Relaxed structures from a DFT study of interstitial H at the Si core of the basal 30° Shockley partial in SiC (P63mc)

They can include metastable forms and reference structures, such as a clean host or a free molecule. Learned potentials proposed many of the starting structures, and made any amorphous part.

The defect in the dipole's cell (C448HSi448, charge +1), relaxed in r2SCAN:
897
Lattice="19.1785 -20.1684 -0.681 18.2296 20.1684 0.7312 0 0 12.3107" pbc="T T T"
Si 11.867 0.265 0.045
Si 20.809 -2.198 0.128
C 15.392 -0.33 0.084
C 17.271 -17.957 0.195
Si 20.836 -17.333 0.198
C 20.896 -5.353 0.239
Si 19.101 -4.729 0.227
C 19.049 -2.834 0.154
C 24.441 -2.803 0.17
Si 15.487 -2.219 0.191
Si 26.212 -2.134 0.241
C 15.553 -15.435 0.286
C 20.887 -15.442 0.251
Si 19.114 -14.809 0.262
C 19.141 -12.913 0.292
C 24.501 -12.927 0.317
Si 15.585 -12.288 0.325
Si 20.925 -12.291 0.293
C 15.592 -10.404 0.324
C 20.932 -10.397 0.304
Si 17.369 -9.773 0.302
Si 22.713 -9.765 0.326
C 17.361 -7.88 0.283
C 22.706 -7.86 0.319
Si 15.581 -7.261 0.297
Si 20.916 -7.246 0.284
C 15.561 -5.376 0.27
Si 13.78 -4.756 0.31
Si 24.479 -4.704 0.279
C 13.74 -2.863 0.274
Si 10.249 -2.318 0.337
C 13.806 -12.904 0.363
C 10.257 -10.391 0.425
C 26.288 -10.405 0.39
Si 12.037 -9.774 0.374
C 12.033 -7.893 0.355
Si 10.253 -7.285 0.416
Si 26.287 -7.232 0.409
C 10.249 -5.414 0.421
C 26.284 -5.323 0.385
Si 28.073 -9.777 0.459
C 28.071 -7.865 0.488
Si 8.479 -4.785 0.496
C 8.486 -2.906 0.536
C 31.69 -5.361 0.612
Si 29.921 -4.719 0.571
Si 8.666 0.247 0.592
C 3.221 -2.845 0.669
C 30.003 -2.819 0.669
Si 4.999 -2.222 0.652
Si 31.794 -2.195 0.723
C 5.074 -0.327 0.751
C 31.892 -0.299 0.85
Si 3.326 0.312 0.78
Si 35.426 0.321 0.844
Si 30.159 0.348 0.925
C 3.426 2.203 0.876
Si 7.05 2.786 0.94
C 8.847 2.114 0.99
C 30.206 2.242 1.028
Si 33.743 2.846 0.964
C 7.09 4.685 0.998
Si 5.303 5.337 0.967
Si 7.112 7.857 1.044
Si 28.484 2.972 1.138
Si 10.697 5.295 1.124
Si 32.019 5.375 1.069
C 10.69 7.21 1.127
C 28.491 4.825 1.158
Si 26.711 5.423 1.234
C 26.709 7.297 1.227
Si 12.474 7.848 1.21
Si 28.488 7.906 1.169
C 12.468 9.749 1.222
Si 24.927 10.4 1.226
C 24.929 12.281 1.222
C 24.999 2.249 1.302
C 12.497 4.683 1.259
C 23.183 4.753 1.315
Si 16.075 5.349 1.326
Si 21.403 5.375 1.338
C 16.053 7.245 1.284
C 21.384 7.265 1.307
Si 17.828 7.876 1.304
Si 23.154 7.898 1.281
C 17.819 9.764 1.294
C 23.15 9.776 1.264
Si 14.253 10.385 1.266
Si 19.598 10.399 1.292
C 14.26 12.285 1.288
C 19.606 12.292 1.301
Si 12.483 12.912 1.258
Si 17.831 12.914 1.312
Si 23.16 12.909 1.27
C 17.857 14.804 1.344
C 23.175 14.792 1.302
Si 16.088 15.436 1.347
Si 21.412 15.431 1.34
Si 25.074 0.353 1.417
C 14.339 2.189 1.42
C 19.703 2.217 1.42
Si 12.522 2.785 1.353
Si 17.914 2.838 1.422
Si 23.222 2.868 1.361
C 17.864 4.726 1.355
C 16.138 17.333 1.41
Si 17.928 17.963 1.423
C 23.343 -0.298 1.509
Si 19.799 0.323 1.526
C 18.006 19.859 1.5
C 18.055 -0.321 1.568
Si 14.448 0.298 1.597
C 19.932 -17.959 1.724
Si 18.169 -17.328 1.743
C 16.391 -2.847 1.729
C 21.729 -2.823 1.686
Si 18.144 -2.209 1.68
Si 23.497 -2.182 1.677
C 12.661 -0.352 1.692
C 18.216 -15.439 1.795
Si 16.448 -14.805 1.825
Si 21.793 -14.816 1.8
C 21.818 -12.916 1.83
Si 18.252 -12.29 1.835
C 18.26 -10.402 1.84
Si 20.038 -9.769 1.839
C 14.694 -7.881 1.846
C 20.03 -7.872 1.824
Si 18.246 -7.254 1.815
C 18.224 -5.365 1.777
C 23.583 -5.335 1.818
Si 16.438 -4.74 1.79
Si 21.78 -4.72 1.772
C 27.215 -2.727 1.837
Si 12.825 -2.234 1.806
C 16.471 -12.913 1.855
Si 12.925 -12.274 1.912
Si 23.606 -12.296 1.853
C 12.928 -10.398 1.905
C 23.609 -10.398 1.872
Si 14.702 -9.772 1.866
Si 25.393 -9.768 1.921
C 25.386 -7.856 1.932
Si 12.913 -7.266 1.882
Si 23.597 -7.235 1.864
C 12.894 -5.38 1.865
Si 11.113 -4.758 1.943
Si 27.199 -4.666 1.923
Si 9.365 -9.773 1.973
C 9.363 -7.899 1.961
Si 7.59 -7.276 2.021
Si 28.971 -7.234 2.045
C 7.598 -5.401 2.045
C 11.066 -2.832 1.95
C 28.982 -5.324 2.069
Si 5.839 -4.75 2.106
Si 7.665 -2.259 2.118
Si 32.596 -4.728 2.175
C 5.876 -2.856 2.165
Si 2.351 -2.209 2.22
Si 29.069 -2.161 2.174
C 7.826 -0.367 2.196
C 32.656 -2.83 2.254
Si 34.449 -2.202 2.282
C 2.421 -0.314 2.297
Si 0.67 0.319 2.321
Si 6.026 0.287 2.279
Si 27.638 0.549 2.344
C 34.528 -0.306 2.374
Si 32.774 0.331 2.412
C 6.125 2.175 2.447
Si 4.344 2.819 2.432
C 29.277 -0.294 2.463
C 32.848 2.22 2.5
C 4.394 4.713 2.49
Si 9.78 2.726 2.62
Si 31.098 2.864 2.568
C 9.791 4.645 2.627
C 31.126 4.75 2.614
Si 8.001 5.307 2.562
C 8.008 7.221 2.588
C 27.62 2.367 2.699
Si 29.372 5.42 2.69
C 29.377 7.296 2.7
Si 9.793 7.845 2.657
C 9.789 9.751 2.687
Si 25.852 2.922 2.811
C 25.827 4.792 2.789
Si 13.394 5.327 2.8
Si 24.054 5.401 2.838
C 13.376 7.229 2.763
C 18.721 7.255 2.849
C 24.043 7.283 2.817
Si 15.155 7.864 2.812
Si 20.493 7.886 2.844
Si 25.818 7.906 2.772
C 15.146 9.757 2.811
C 20.487 9.771 2.829
C 25.816 9.778 2.756
Si 11.572 10.386 2.752
Si 16.928 10.393 2.831
Si 22.263 10.404 2.808
C 11.574 12.296 2.78
C 16.936 12.289 2.846
C 22.269 12.291 2.811
Si 15.159 12.911 2.837
Si 20.497 12.915 2.841
C 11.606 2.135 2.896
C 22.354 2.231 2.918
Si 15.236 2.824 2.947
Si 20.572 2.851 2.943
C 15.19 4.713 2.866
C 20.526 4.737 2.888
Si 18.743 5.362 2.887
C 15.187 14.804 2.872
C 20.519 14.801 2.873
Si 18.753 15.435 2.893
C 26.051 -0.25 2.973
Si 22.438 0.339 3.028
C 17.035 2.206 2.97
C 18.798 17.329 2.952
C 15.4 -0.335 3.127
C 20.695 -0.31 3.081
Si 17.143 0.311 3.082
C 19.046 -2.834 3.233
Si 20.806 -2.197 3.201
C 17.272 -17.956 3.273
Si 20.837 -17.333 3.274
C 20.888 -15.442 3.329
Si 19.114 -14.809 3.339
C 15.562 -5.377 3.344
C 20.895 -5.354 3.317
Si 19.1 -4.73 3.304
C 13.74 -2.868 3.33
C 24.447 -2.788 3.251
Si 15.486 -2.222 3.254
Si 26.233 -2.117 3.278
Si 11.79 0.254 3.294
C 15.553 -15.434 3.364
C 13.807 -12.904 3.441
C 19.141 -12.914 3.369
C 24.499 -12.924 3.394
Si 15.586 -12.288 3.401
Si 20.925 -12.291 3.37
C 15.593 -10.404 3.399
C 20.932 -10.398 3.381
Si 17.369 -9.773 3.379
Si 22.713 -9.766 3.404
C 12.034 -7.893 3.432
C 17.362 -7.88 3.359
C 22.705 -7.863 3.397
Si 15.581 -7.262 3.374
Si 20.916 -7.246 3.361
C 26.283 -5.303 3.447
Si 13.781 -4.758 3.382
Si 24.478 -4.694 3.355
C 10.257 -10.389 3.503
C 26.289 -10.406 3.468
Si 12.037 -9.774 3.45
Si 28.072 -9.773 3.535
Si 10.253 -7.287 3.484
Si 26.286 -7.219 3.478
C 10.248 -5.416 3.491
C 28.068 -7.858 3.564
Si 8.476 -4.79 3.584
Si 29.902 -4.704 3.643
C 8.474 -2.917 3.647
Si 10.228 -2.317 3.597
C 31.677 -5.353 3.687
C 3.222 -2.844 3.741
C 29.944 -2.806 3.719
Si 5.001 -2.221 3.722
Si 31.761 -2.188 3.791
C 5.083 -0.327 3.794
Si 3.33 0.312 3.837
Si 8.593 0.262 3.842
C 31.864 -0.293 3.941
Si 35.429 0.322 3.923
Si 30.11 0.355 4.01
C 3.428 2.202 3.951
Si 7.036 2.802 4.025
Si 33.743 2.847 4.043
Si 5.3 5.342 4.045
C 8.812 2.138 4.087
C 30.206 2.241 4.11
C 7.082 4.695 4.078
Si 32.02 5.376 4.146
Si 7.111 7.857 4.122
C 10.217 -0.507 4.159
Si 28.477 2.932 4.221
C 28.486 4.804 4.239
Si 10.699 5.295 4.199
C 10.691 7.21 4.204
Si 28.488 7.909 4.247
C 12.502 4.687 4.33
Si 26.713 5.421 4.31
C 26.71 7.297 4.304
Si 12.474 7.85 4.287
C 12.466 9.751 4.299
C 23.15 9.778 4.341
Si 14.251 10.387 4.343
Si 24.927 10.402 4.303
C 24.93 12.282 4.299
Si 12.477 12.919 4.334
Si 23.16 12.91 4.345
C 24.994 2.268 4.374
Si 12.535 2.795 4.425
Si 23.218 2.874 4.433
C 17.862 4.725 4.433
C 23.18 4.757 4.391
Si 16.074 5.348 4.405
Si 21.401 5.377 4.414
C 16.052 7.244 4.363
C 21.383 7.267 4.384
Si 17.827 7.876 4.382
Si 23.153 7.9 4.358
C 17.819 9.765 4.372
Si 19.598 10.399 4.37
C 14.256 12.289 4.365
C 19.606 12.292 4.379
Si 17.831 12.914 4.39
C 17.857 14.803 4.423
C 23.176 14.792 4.375
Si 16.089 15.436 4.426
Si 21.412 15.431 4.415
Si 25.101 0.383 4.467
C 14.356 2.191 4.492
C 19.7 2.217 4.497
Si 17.91 2.837 4.499
C 16.142 17.332 4.491
Si 17.93 17.964 4.503
C 18.035 -0.32 4.647
C 23.355 -0.284 4.569
Si 19.785 0.323 4.601
C 18.007 19.859 4.58
Si 23.487 -2.168 4.735
C 12.845 -0.367 4.749
Si 14.534 0.297 4.659
C 19.935 -17.96 4.801
Si 18.17 -17.329 4.821
Si 21.778 -4.718 4.847
C 16.378 -2.843 4.806
C 21.725 -2.819 4.759
Si 18.133 -2.208 4.756
C 18.216 -15.44 4.874
Si 16.448 -14.805 4.903
Si 21.79 -14.812 4.878
C 16.471 -12.912 4.933
C 21.817 -12.913 4.908
Si 18.252 -12.29 4.913
Si 23.606 -12.296 4.931
C 18.259 -10.402 4.918
C 23.61 -10.396 4.95
Si 14.707 -9.777 4.944
Si 20.037 -9.769 4.917
C 14.705 -7.894 4.923
C 20.029 -7.872 4.902
Si 18.244 -7.254 4.893
Si 23.596 -7.234 4.939
C 12.927 -5.419 4.943
C 18.22 -5.365 4.855
C 23.58 -5.334 4.892
Si 16.432 -4.738 4.868
C 27.203 -2.734 4.89
Si 12.871 -2.261 4.88
Si 12.925 -12.273 4.989
C 12.929 -10.397 4.983
Si 25.394 -9.763 4.997
C 9.366 -7.891 5.039
C 25.388 -7.848 5.006
Si 12.93 -7.286 4.96
Si 11.153 -4.838 5.017
Si 27.191 -4.665 4.99
C 11.166 -3.009 5.019
Si 9.366 -9.77 5.051
Si 7.589 -7.277 5.1
Si 28.968 -7.23 5.121
C 7.591 -5.405 5.125
C 28.974 -5.321 5.144
Si 5.83 -4.756 5.185
Si 32.588 -4.725 5.249
C 5.844 -2.87 5.245
Si 7.602 -2.251 5.2
Si 29.031 -2.146 5.238
C 32.64 -2.829 5.32
Si 2.358 -2.209 5.298
C 7.614 -0.358 5.296
Si 34.44 -2.201 5.354
C 2.44 -0.313 5.373
C 34.529 -0.306 5.448
Si 0.679 0.318 5.398
Si 5.929 0.303 5.37
C 29.163 -0.262 5.52
Si 32.779 0.332 5.479
C 6.101 2.189 5.527
Si 4.334 2.831 5.513
C 32.849 2.221 5.577
Si 31.099 2.866 5.641
C 4.388 4.721 5.568
Si 8.003 5.309 5.639
Si 9.799 2.739 5.688
C 9.796 4.652 5.704
C 31.127 4.752 5.691
C 8.008 7.222 5.667
Si 9.794 7.846 5.735
C 27.589 2.378 5.77
Si 29.373 5.424 5.759
C 13.374 7.228 5.842
C 29.377 7.297 5.775
Si 25.818 7.908 5.849
C 9.788 9.754 5.763
C 25.817 9.78 5.834
Si 11.571 10.389 5.829
C 10.243 -0.516 5.899
Si 25.836 2.944 5.88
C 15.188 4.712 5.947
C 25.821 4.805 5.868
Si 13.392 5.325 5.881
Si 24.048 5.407 5.914
C 18.721 7.256 5.927
C 24.041 7.287 5.894
Si 15.154 7.864 5.89
Si 20.493 7.887 5.921
C 15.145 9.758 5.888
C 20.487 9.771 5.907
Si 16.927 10.393 5.909
Si 22.263 10.404 5.886
C 11.571 12.299 5.858
C 16.934 12.29 5.924
C 22.27 12.292 5.889
Si 15.156 12.913 5.914
Si 20.498 12.916 5.918
C 15.182 14.806 5.948
C 25.938 -0.268 6.017
C 11.637 2.154 5.955
C 22.352 2.237 5.993
Si 15.232 2.823 6.028
Si 20.57 2.853 6.02
C 20.525 4.739 5.965
Si 18.742 5.363 5.964
C 20.521 14.802 5.951
Si 18.755 15.436 5.971
C 18.803 17.331 6.031
Si 22.434 0.347 6.088
Si 27.59 0.561 6.119
C 17.033 2.206 6.052
C 15.392 -0.33 6.239
C 20.694 -0.309 6.152
Si 11.867 0.264 6.201
Si 17.139 0.312 6.18
C 19.039 -2.834 6.305
C 24.414 -2.795 6.322
Si 15.487 -2.219 6.345
Si 20.793 -2.196 6.269
Si 26.177 -2.117 6.28
C 17.271 -17.957 6.351
Si 20.836 -17.332 6.354
C 15.552 -15.435 6.442
C 20.888 -15.441 6.407
Si 19.114 -14.809 6.417
C 19.141 -12.913 6.447
Si 20.925 -12.29 6.448
C 17.362 -7.879 6.439
Si 20.915 -7.247 6.438
C 15.561 -5.376 6.425
C 20.894 -5.354 6.393
Si 19.098 -4.73 6.381
Si 24.467 -4.701 6.429
C 13.74 -2.863 6.429
C 13.805 -12.904 6.519
C 24.502 -12.926 6.472
Si 15.585 -12.288 6.48
C 15.592 -10.404 6.48
C 20.932 -10.397 6.459
C 26.288 -10.402 6.545
Si 12.037 -9.774 6.53
Si 17.369 -9.773 6.457
Si 22.713 -9.765 6.481
C 12.033 -7.893 6.51
C 22.706 -7.86 6.475
Si 15.581 -7.261 6.453
C 26.278 -5.296 6.524
Si 13.78 -4.756 6.465
Si 10.249 -2.318 6.492
C 10.257 -10.391 6.581
Si 28.072 -9.771 6.612
C 28.067 -7.854 6.642
Si 10.253 -7.285 6.572
Si 26.285 -7.216 6.554
C 10.249 -5.414 6.576
Si 8.479 -4.785 6.651
Si 29.898 -4.7 6.713
C 8.486 -2.906 6.691
Si 8.666 0.247 6.748
C 31.673 -5.35 6.764
C 3.222 -2.845 6.825
C 29.934 -2.8 6.783
Si 5 -2.221 6.808
Si 31.759 -2.191 6.86
C 5.074 -0.327 6.906
Si 3.327 0.312 6.936
C 31.879 -0.297 7.001
Si 35.425 0.322 6.999
C 3.426 2.203 7.032
Si 30.146 0.348 7.069
C 8.847 2.115 7.146
Si 7.05 2.787 7.095
Si 33.742 2.846 7.12
Si 5.303 5.337 7.122
C 30.2 2.243 7.181
C 7.09 4.685 7.154
Si 32.019 5.375 7.224
Si 7.112 7.859 7.2
Si 28.48 2.979 7.29
C 28.489 4.829 7.314
Si 10.698 5.295 7.279
C 10.69 7.211 7.283
Si 28.488 7.907 7.325
C 24.986 2.278 7.448
C 12.497 4.683 7.414
Si 26.709 5.426 7.389
C 16.053 7.246 7.44
C 26.708 7.299 7.383
Si 12.473 7.851 7.364
Si 23.153 7.9 7.436
C 12.465 9.753 7.376
C 17.819 9.765 7.449
C 23.15 9.777 7.42
Si 14.25 10.388 7.421
Si 19.598 10.4 7.448
Si 24.927 10.401 7.381
C 14.254 12.29 7.443
C 24.93 12.281 7.378
Si 12.475 12.921 7.411
Si 23.16 12.909 7.425
Si 25.032 0.404 7.528
Si 12.522 2.785 7.508
Si 23.209 2.881 7.513
C 17.864 4.727 7.511
C 23.177 4.761 7.47
Si 16.075 5.35 7.482
Si 21.399 5.379 7.492
C 21.383 7.267 7.462
Si 17.828 7.877 7.459
C 19.605 12.292 7.456
Si 17.83 12.915 7.467
C 17.855 14.804 7.5
C 23.175 14.792 7.457
Si 16.086 15.437 7.502
Si 21.412 15.431 7.495
C 14.339 2.189 7.575
C 19.703 2.218 7.576
Si 17.913 2.839 7.577
C 16.135 17.333 7.565
Si 17.927 17.964 7.579
C 18.054 -0.321 7.724
C 23.321 -0.285 7.655
Si 19.796 0.324 7.68
C 18.005 19.859 7.656
C 21.697 -2.824 7.834
Si 18.142 -2.209 7.836
Si 23.43 -2.166 7.785
C 12.661 -0.352 7.848
Si 14.449 0.298 7.753
C 19.932 -17.959 7.879
Si 18.169 -17.328 7.898
C 18.224 -5.365 7.933
Si 16.437 -4.74 7.946
Si 21.772 -4.723 7.926
C 16.39 -2.846 7.884
C 18.216 -15.439 7.951
Si 16.448 -14.805 7.98
Si 21.793 -14.815 7.955
C 16.471 -12.913 8.01
C 21.819 -12.915 7.986
Si 18.252 -12.29 7.991
Si 23.607 -12.295 8.008
C 18.26 -10.401 7.995
C 23.611 -10.394 8.027
Si 14.702 -9.771 8.021
Si 20.038 -9.769 7.994
C 14.694 -7.881 8.001
C 20.03 -7.871 7.98
Si 12.913 -7.266 8.037
Si 18.245 -7.254 7.971
Si 23.595 -7.235 8.018
C 12.894 -5.38 8.021
C 23.58 -5.333 7.973
C 27.197 -2.718 7.955
Si 12.826 -2.234 7.961
Si 12.924 -12.274 8.068
C 12.928 -10.398 8.061
Si 9.365 -9.773 8.128
Si 25.395 -9.761 8.075
C 9.363 -7.899 8.116
C 25.389 -7.842 8.086
Si 11.113 -4.758 8.098
Si 27.187 -4.666 8.07
C 11.066 -2.832 8.106
Si 7.59 -7.276 8.177
Si 28.967 -7.227 8.199
C 7.598 -5.401 8.2
C 28.973 -5.311 8.221
Si 5.839 -4.75 8.262
Si 32.587 -4.725 8.326
C 5.877 -2.856 8.321
Si 7.665 -2.259 8.273
Si 29.066 -2.145 8.323
C 32.635 -2.827 8.396
Si 2.351 -2.208 8.375
Si 34.438 -2.201 8.431
C 7.826 -0.367 8.351
Si 6.026 0.287 8.434
C 2.421 -0.313 8.452
C 34.523 -0.306 8.527
Si 0.67 0.319 8.476
Si 27.636 0.564 8.472
C 29.265 -0.288 8.619
Si 32.767 0.331 8.564
C 6.125 2.175 8.602
Si 4.345 2.82 8.588
C 4.395 4.714 8.645
C 32.845 2.219 8.654
Si 31.094 2.862 8.723
Si 8.001 5.308 8.717
C 8.008 7.222 8.743
Si 9.78 2.726 8.775
C 9.791 4.645 8.782
C 31.124 4.749 8.769
Si 29.371 5.42 8.846
Si 9.793 7.847 8.812
C 9.788 9.755 8.84
C 27.613 2.37 8.852
C 25.825 4.794 8.946
C 13.376 7.229 8.917
C 29.376 7.295 8.856
Si 25.817 7.906 8.929
C 25.816 9.778 8.912
Si 11.571 10.39 8.906
C 11.57 12.301 8.936
Si 25.846 2.927 8.969
C 15.19 4.713 9.022
C 20.525 4.738 9.044
Si 13.394 5.328 8.955
Si 18.742 5.363 9.042
Si 24.051 5.402 8.994
C 18.721 7.256 9.005
C 24.043 7.284 8.972
Si 15.155 7.865 8.967
Si 20.493 7.887 9
C 15.145 9.758 8.965
C 20.487 9.771 8.985
Si 16.927 10.394 8.986
Si 22.263 10.404 8.964
C 16.934 12.291 9.001
C 22.269 12.291 8.967
Si 15.156 12.913 8.991
Si 20.497 12.915 8.996
C 15.181 14.807 9.025
C 20.519 14.801 9.028
Si 18.753 15.435 9.048
Si 25.967 -1.992 9.052
C 26.008 -0.19 9.083
C 11.606 2.135 9.051
C 17.036 2.206 9.126
C 22.354 2.235 9.075
Si 15.236 2.824 9.103
Si 20.57 2.852 9.1
C 18.798 17.329 9.107
C 20.693 -0.309 9.239
Si 17.144 0.312 9.239
Si 22.431 0.346 9.187
C 15.401 -0.334 9.284
C 17.271 -17.957 9.428
Si 20.837 -17.333 9.43
C 19.044 -2.833 9.39
C 24.381 -2.789 9.382
Si 15.487 -2.222 9.411
Si 20.799 -2.195 9.363
Si 11.79 0.254 9.449
C 15.553 -15.435 9.519
C 20.888 -15.442 9.484
Si 19.114 -14.809 9.494
C 19.141 -12.913 9.525
C 24.5 -12.923 9.55
Si 20.926 -12.291 9.526
C 20.932 -10.398 9.537
Si 17.369 -9.773 9.534
C 17.362 -7.879 9.515
Si 15.581 -7.262 9.53
Si 20.915 -7.246 9.518
C 15.562 -5.376 9.5
C 20.894 -5.352 9.475
Si 13.781 -4.758 9.538
Si 19.099 -4.729 9.461
Si 24.477 -4.705 9.509
C 13.741 -2.867 9.486
C 13.806 -12.904 9.596
Si 15.586 -12.288 9.556
C 15.593 -10.404 9.555
C 26.289 -10.403 9.623
Si 12.037 -9.774 9.606
Si 22.713 -9.765 9.559
C 12.033 -7.893 9.588
C 22.705 -7.861 9.553
Si 10.253 -7.286 9.64
Si 26.289 -7.215 9.637
C 10.248 -5.416 9.646
C 26.292 -5.278 9.616
C 10.257 -10.39 9.659
Si 28.072 -9.773 9.69
C 28.07 -7.856 9.72
Si 8.476 -4.79 9.74
C 31.678 -5.353 9.842
Si 29.902 -4.709 9.8
C 8.474 -2.917 9.802
Si 10.228 -2.317 9.753
C 3.222 -2.844 9.896
C 29.935 -2.805 9.88
Si 5.001 -2.221 9.877
Si 31.762 -2.188 9.943
C 5.083 -0.326 9.949
Si 3.33 0.312 9.992
Si 8.593 0.262 9.997
C 31.863 -0.295 10.095
Si 35.427 0.322 10.076
C 3.428 2.202 10.106
Si 30.109 0.353 10.17
C 8.812 2.138 10.242
Si 7.036 2.802 10.18
Si 33.742 2.847 10.197
C 7.082 4.695 10.233
Si 5.3 5.342 10.201
H 27.26 -2.434 10.265
C 10.217 -0.507 10.315
C 30.203 2.238 10.265
Si 32.02 5.375 10.301
Si 7.112 7.858 10.277
Si 28.475 2.928 10.379
C 28.485 4.8 10.395
Si 10.699 5.295 10.353
C 10.691 7.21 10.358
Si 12.474 7.849 10.441
Si 28.487 7.908 10.403
C 24.998 2.261 10.535
C 12.502 4.687 10.485
C 23.182 4.755 10.548
Si 26.712 5.418 10.468
C 16.052 7.244 10.517
C 21.384 7.266 10.54
C 26.709 7.295 10.46
Si 17.827 7.876 10.537
Si 23.153 7.899 10.514
C 12.467 9.75 10.452
C 17.819 9.765 10.527
C 23.15 9.777 10.497
Si 14.252 10.387 10.498
Si 19.598 10.399 10.526
Si 24.927 10.401 10.458
C 14.257 12.289 10.52
C 19.605 12.292 10.534
C 24.93 12.282 10.454
Si 12.478 12.917 10.49
Si 17.831 12.914 10.545
Si 23.16 12.91 10.501
C 23.175 14.792 10.53
Si 25.094 0.377 10.648
C 14.356 2.191 10.647
Si 12.535 2.795 10.58
Si 23.22 2.871 10.593
C 17.863 4.725 10.589
Si 16.074 5.348 10.56
Si 21.402 5.376 10.57
C 17.856 14.804 10.578
Si 16.087 15.436 10.579
Si 21.412 15.431 10.57
C 16.137 17.332 10.641
C 23.355 -0.285 10.728
C 19.701 2.217 10.655
Si 17.911 2.837 10.656
Si 17.928 17.964 10.656
C 18.005 19.859 10.734
C 18.038 -0.32 10.805
Si 14.534 0.297 10.815
Si 19.789 0.323 10.762
C 21.73 -2.818 10.918
Si 18.136 -2.208 10.916
Si 23.487 -2.162 10.92
C 12.846 -0.367 10.904
C 19.935 -17.96 10.956
Si 18.17 -17.33 10.975
C 18.216 -15.44 11.028
Si 21.79 -14.812 11.033
Si 18.244 -7.254 11.049
C 18.221 -5.364 11.011
C 23.584 -5.33 11.048
Si 16.433 -4.738 11.024
Si 21.779 -4.717 11.005
C 16.38 -2.843 10.964
Si 12.871 -2.261 11.035
Si 16.447 -14.805 11.058
C 16.471 -12.912 11.088
C 21.817 -12.913 11.064
Si 12.925 -12.274 11.145
Si 18.252 -12.29 11.068
Si 23.606 -12.296 11.087
C 12.929 -10.397 11.138
C 18.259 -10.401 11.073
C 23.61 -10.396 11.105
Si 14.707 -9.777 11.099
Si 20.037 -9.769 11.072
C 14.705 -7.894 11.079
C 20.029 -7.871 11.058
Si 12.93 -7.286 11.115
Si 23.598 -7.234 11.094
C 12.927 -5.419 11.098
Si 9.366 -9.77 11.207
Si 25.394 -9.764 11.152
C 9.365 -7.891 11.195
C 25.389 -7.847 11.162
Si 11.153 -4.838 11.172
Si 27.229 -4.73 11.194
C 11.166 -3.009 11.175
Si 7.589 -7.277 11.256
Si 28.983 -7.251 11.281
C 7.59 -5.405 11.281
C 29.004 -5.356 11.308
Si 5.829 -4.756 11.34
C 27.362 -2.835 11.29
Si 32.593 -4.728 11.404
C 5.844 -2.87 11.4
Si 7.602 -2.251 11.355
C 32.645 -2.831 11.474
Si 2.358 -2.209 11.452
Si 29.137 -2.161 11.479
Si 34.444 -2.202 11.507
C 7.614 -0.358 11.452
C 2.439 -0.313 11.528
Si 5.929 0.303 11.526
C 34.531 -0.307 11.602
Si 0.678 0.318 11.553
Si 32.781 0.331 11.634
C 29.185 -0.272 11.69
C 6.101 2.189 11.682
C 32.849 2.22 11.731
Si 4.334 2.831 11.668
C 4.388 4.721 11.723
Si 9.799 2.739 11.843
Si 31.099 2.864 11.797
C 31.127 4.75 11.845
Si 8.002 5.308 11.794
C 8.008 7.221 11.821
C 27.595 2.364 11.928
C 9.796 4.652 11.859
Si 29.373 5.421 11.914
C 29.377 7.296 11.929
Si 9.794 7.845 11.889
C 9.79 9.752 11.918
Si 25.841 2.93 12.046
C 25.823 4.796 12.025
Si 13.392 5.324 12.036
C 13.374 7.227 11.997
C 24.043 7.284 12.05
Si 15.154 7.863 12.045
Si 25.818 7.906 12.005
C 15.145 9.756 12.042
C 25.817 9.779 11.989
Si 11.576 10.382 11.984
Si 22.263 10.404 12.041
C 11.582 12.287 12.014
C 22.27 12.292 12.044
C 10.243 -0.516 12.054
C 11.637 2.154 12.11
C 15.189 4.712 12.102
C 20.528 4.737 12.121
Si 18.744 5.362 12.119
Si 24.051 5.402 12.072
C 18.722 7.255 12.082
Si 20.494 7.886 12.077
C 20.487 9.771 12.062
Si 16.927 10.392 12.064
C 16.935 12.289 12.079
Si 15.158 12.911 12.069
Si 20.498 12.915 12.073
C 15.185 14.804 12.103
C 20.52 14.802 12.106
Si 18.754 15.436 12.125
C 25.96 -0.297 12.172
C 17.033 2.206 12.208
C 22.358 2.231 12.152
Si 15.232 2.823 12.183
Si 20.574 2.85 12.178
C 18.801 17.331 12.184
C 20.703 -0.31 12.312
Si 17.14 0.312 12.337
Si 22.447 0.341 12.26
Si 27.602 0.547 12.294
